Crystal record: La2Y2In2O (I4/mmm)

La2Y2In2O was derived from La2Sc2In2O (I4/mmm; itself a constructed crystal) by replacing Sc by Y.

We optimised the atoms and lattice with plane-wave PBEsol in our DFT code, keeping the symmetry. For comparison we relaxed it with the hybrid HSE06 (our DFT code), the machine-learned potential SevenNet-l3i5 and r2SCAN (VASP).

Computing times, on virtual CPUs of a shared AMD EPYC server
Method | k-points | One run
PBEsol (our DFT code) | 9×9×9 | 63 s on 1 CPU
r2SCAN (VASP) | 9×9×9 | not given
HSEsol (our DFT code) | 7×7×7 | 2.5 min on 12 CPUs
HSE06 (our DFT code) | 7×7×7 | 2.6 min on 12 CPUs
SevenNet-l3i5 | n/a | under 1 s on 1 CPU
One run is the wall time to compute the 7-atom cell from scratch, at fixed geometry with those k-points, plus any analysis of its bands, orbitals and charges, which differs between methods.

HSE06 tends to make a metal's bands too wide and its moments too large, so a GGA is often nearer to measurement. The density of states is a broadened average over interpolated bands, and can be 20% or more from the value at the Fermi level itself. A review of the runs doubts the density of states, as the average over energy may be far from the value at the Fermi level itself, and can even change the other way.

The crystal is tetragonal (I4/mmm). Its primitive cell in extended XYZ format, in Å:
7
Lattice="0 -4.6902 0 -4.6902 0 0 2.3451 -2.3451 -8.3881" pbc="T T T"
O 0 0 0
Y 0 -2.345 0
Y -2.345 0 0
In -2.345 -2.345 -2.199
In 0 -4.69 -6.19
La -2.345 -2.345 -5.548
La 0 -4.69 -2.84

Method | Formation energy (eV/atom) | Volume per atom (Å³) | Bulk modulus (GPa) | Density of states at E_F (states/eV per atom)
PBEsol | −1.215 | 26.36 | n/a | 0.70
HSE06 | −1.314 | 27.47 | n/a | 0.31
SevenNet-l3i5 | −1.200 | 27.42 | 64 | n/a
r2SCAN | −1.386 | 27.46 | n/a | 0.52

It has no band gap in PBEsol. It has none in HSEsol or HSE06 either.

At 0 K, SevenNet-l3i5 finds a vibration that is very soft or unstable.